Relaxed crystal structures

K3FeF5 (C2/c), relaxed in r2SCAN+U:
{"group": "C2/c", "cell": {"a": 12.69, "b": 7.334, "c": 6.089, "beta": 90.72}, "sites": [["K", "4e", 0, 0.4346, 0.25], ["K", "8f", 0.2165, 0.218, 0.7447], ["Fe", "4a", 0, 0, 0], ["F", "4e", 0, 0.7978, 0.25], ["F", "8f", 0.1012, 0.1006, 0.2827], ["F", "8f", 0.1671, 0.4931, 0.0001]]}

CsFeF3 (C2/c), relaxed in r2SCAN:
{"group": "C2/c", "cell": {"a": 6.276, "b": 11.078, "c": 5.179, "beta": 91.78}, "sites": [["Cs", "4e", 0, 0.3318, 0.25], ["Fe", "4a", 0, 0, 0], ["F", "4e", 0, 0.8516, 0.25], ["F", "8f", 0.2197, 0.0745, 0.2387]]}
